Relaxed surfaces of CaZnO2 (Pnma)

Miller indices refer to the conventional cell with roughly a = 5.7 Å, b = 3.2 Å, c = 10.9 Å. A slab's termination, or an adsorbate's site, needn't be the most stable one. Unless it was free, the lattice is the bulk crystal's, which may come from another functional.

A (101) slab (12 Ca, 24 O and 12 Zn atoms), relaxed in r2SCAN:
48
Lattice="3.1834 0 0 0 12.0756 0 0 0 29.6869" pbc="T T F"
Zn 2.388 3.856 7.802
O 2.388 5.644 8.255
O 0.796 2.985 8.407
Zn 2.388 7.485 8.651
O 0.796 8.67 8.701
Ca 2.388 10.431 8.74
O 0.796 11.964 9.087
Ca 2.388 1.599 9.69
Ca 0.796 5.223 9.942
O 2.388 6.866 10.71
O 2.388 10.274 11.085
Zn 0.796 11.464 11.096
O 2.388 3.891 11.164
Ca 0.796 8.496 11.34
O 0.796 1.257 11.546
Zn 0.796 3.219 12.109
Zn 2.388 6.214 12.548
O 2.388 8.218 13.157
Ca 2.388 0.978 13.432
O 0.796 5.621 13.518
Zn 2.388 10.083 13.685
O 0.796 11.243 13.729
O 0.796 2.661 13.994
Ca 2.388 4.338 14.808
Ca 0.796 7.737 14.879
O 2.388 9.415 15.693
O 2.388 0.833 15.958
Zn 0.796 1.993 16.002
O 2.388 6.455 16.169
Ca 0.796 11.098 16.255
O 0.796 3.858 16.53
Zn 0.796 5.862 17.139
Zn 2.388 8.857 17.578
O 2.388 10.819 18.141
Ca 2.388 3.579 18.347
O 0.796 8.185 18.523
Zn 2.388 0.611 18.591
O 0.796 1.802 18.602
O 0.796 5.21 18.977
Ca 2.388 6.853 19.745
Ca 0.796 10.477 19.997
O 2.388 0.112 20.6
Ca 0.796 1.644 20.947
O 2.388 3.405 20.986
Zn 0.796 4.59 21.036
O 2.388 9.091 21.28
O 0.796 6.431 21.432
Zn 0.796 8.219 21.885

A (212) slab (24 Ca, 48 O and 24 Zn atoms), relaxed in r2SCAN:
96
Lattice="8.4651 0 0 -3.6764 11.5024 0 0 0 27.5849" pbc="T T F"
Ca 3.354 4.857 7.723
O 5.585 5.644 7.871
O 1.306 5.755 8.069
Ca -0.658 6.769 8.307
O 2.75 2.871 8.594
O 0.791 8.604 8.572
Zn 6.195 4.136 8.693
Zn 2.421 9.473 8.702
O 3.73 8.112 9.362
Zn 2.117 1.359 9.525
Zn 2.105 6.912 9.456
Ca -3.074 9.831 9.494
O 5.742 2.644 9.62
Ca 1.069 4.07 9.615
O 3.24 10.915 9.555
O -1.136 11.041 9.71
O -1.027 5.171 9.962
O 3.217 5.186 10.006
Zn -0.125 9.326 10.127
Ca 5.033 0.576 10.232
Ca 5.161 6.387 10.236
Zn 4.014 3.386 10.304
O -1.69 8.102 10.314
O 0.453 1.924 10.5
Zn 7.898 0.433 11.178
O 1.449 7.219 11.333
O 3.302 1.904 11.441
Ca 7.082 3.276 11.477
Zn -0.152 6.107 11.462
Ca 3.038 9.015 11.5
O 0.854 10.149 11.62
O 5.051 10.249 11.714
O 5.019 4.417 11.944
O 0.804 4.341 11.962
O 6.318 1.086 12.172
Zn -2.36 8.411 12.196
Ca -1.183 11.272 12.225
Zn 1.602 2.573 12.293
Ca 2.868 5.472 12.309
O 4.485 7.303 12.43
O -1 6.534 13.179
Zn 1.807 11.169 13.243
Zn 5.866 5.408 13.348
Ca 0.628 8.327 13.313
Ca 4.666 2.537 13.382
O 0.904 1.149 13.47
O -1.521 9.391 13.634
O 2.684 9.508 13.737
O 6.893 3.525 13.848
O 2.633 3.642 13.951
O 3.885 0.382 14.115
Zn 3.712 7.625 14.237
Ca 4.911 10.496 14.203
Zn 7.771 1.864 14.342
Ca 0.485 4.706 14.272
O 2.113 6.499 14.406
O 5.092 5.73 15.155
Ca -1.756 7.561 15.276
Zn -0.489 10.46 15.292
O 6.936 0.445 15.413
Ca 2.295 1.761 15.36
Zn 3.472 4.622 15.389
O 4.558 8.616 15.641
O 0.308 8.692 15.623
O 4.526 2.784 15.871
O 0.258 2.884 15.965
Ca 6.54 4.018 16.085
Zn 1.264 6.926 16.123
Ca 2.495 9.757 16.108
O -2.189 11.129 16.144
O -0.336 5.814 16.252
Zn 5.355 1.097 16.407
O 0.659 11.109 17.085
O 2.802 4.931 17.271
Ca 4.416 6.646 17.349
Zn -2.901 9.647 17.281
Ca -0.245 0.955 17.353
Zn 1.238 3.707 17.458
O -2.105 7.847 17.579
O 2.139 7.862 17.623
O 2.248 1.992 17.875
O 6.338 2.118 18.03
Ca 0.043 8.963 17.97
O 3.835 10.389 17.965
Zn 2.672 0.171 18.06
Ca 4.187 3.202 18.091
Zn -0.993 6.121 18.129
O 5.847 4.921 18.223
Zn 7.157 3.56 18.883
Zn 3.383 8.897 18.892
O 0.321 4.429 19.013
O -1.637 10.162 18.991
Ca 1.77 6.264 19.278
O -0.194 7.278 19.516
O 3.993 7.389 19.714
Ca -2.242 8.176 19.862

A (102) slab (12 Ca, 24 O and 12 Zn atoms), relaxed in r2SCAN:
48
Lattice="3.1834 0 0 0 15.4656 0 0 0 25.9032" pbc="T T F"
O 0.796 2.249 7.588
Ca 2.388 0.653 7.722
Ca 2.388 4.058 7.977
O 0.796 14.337 8.199
O 2.388 6.35 8.271
Zn 2.388 13.167 8.484
O 2.388 11.264 8.694
Zn 2.388 9.386 8.758
Zn 0.796 6.57 9.265
O 0.796 4.136 9.623
O 0.796 8.844 9.73
Zn 0.796 2.244 9.802
O 2.388 1.075 9.994
Ca 0.796 11.404 10.409
O 2.388 13.18 10.67
Ca 0.796 14.912 10.756
Ca 2.388 4.616 11.322
O 0.796 6.391 11.308
Ca 2.388 8.16 11.549
O 2.388 10.623 12.106
O 0.796 2.819 12.167
Zn 2.388 1.71 12.499
Zn 2.388 13.127 12.642
O 2.388 15.214 12.583
O 0.796 8.301 13.32
Zn 0.796 10.388 13.261
Zn 0.796 6.339 13.404
O 2.388 5.23 13.736
O 0.796 12.891 13.797
Ca 0.796 15.355 14.354
O 2.388 1.658 14.596
Ca 0.796 3.433 14.581
Ca 2.388 8.602 15.148
O 0.796 10.335 15.234
Ca 2.388 12.11 15.494
O 0.796 6.974 15.909
Zn 2.388 5.806 16.101
O 2.388 14.671 16.173
O 2.388 3.913 16.28
Zn 2.388 1.479 16.638
Zn 0.796 14.128 17.145
O 0.796 12.251 17.21
Zn 0.796 10.347 17.419
O 0.796 1.699 17.632
O 2.388 9.178 17.704
Ca 0.796 3.991 17.926
Ca 0.796 7.396 18.181
O 2.388 5.8 18.315

A (001) slab (4 Ca, 8 O and 4 Zn atoms), relaxed in r2SCAN:
16
Lattice="3.1834 0 0 0 5.5786 0 0 0 25.3076" pbc="T T F"
O 2.388 4.053 7.709
Zn 0.796 4.791 8.309
Ca 2.388 2.206 8.948
O 0.796 0.648 9.672
O 0.796 3.393 10.18
Ca 2.388 4.949 11.006
Zn 0.796 2.105 11.569
O 2.388 1.347 12.408
O 0.796 4.231 12.9
Zn 2.388 3.474 13.738
Ca 0.796 0.629 14.302
O 2.388 2.185 15.128
O 2.388 4.93 15.636
Ca 0.796 3.372 16.36
Zn 2.388 0.787 16.999
O 0.796 1.525 17.598
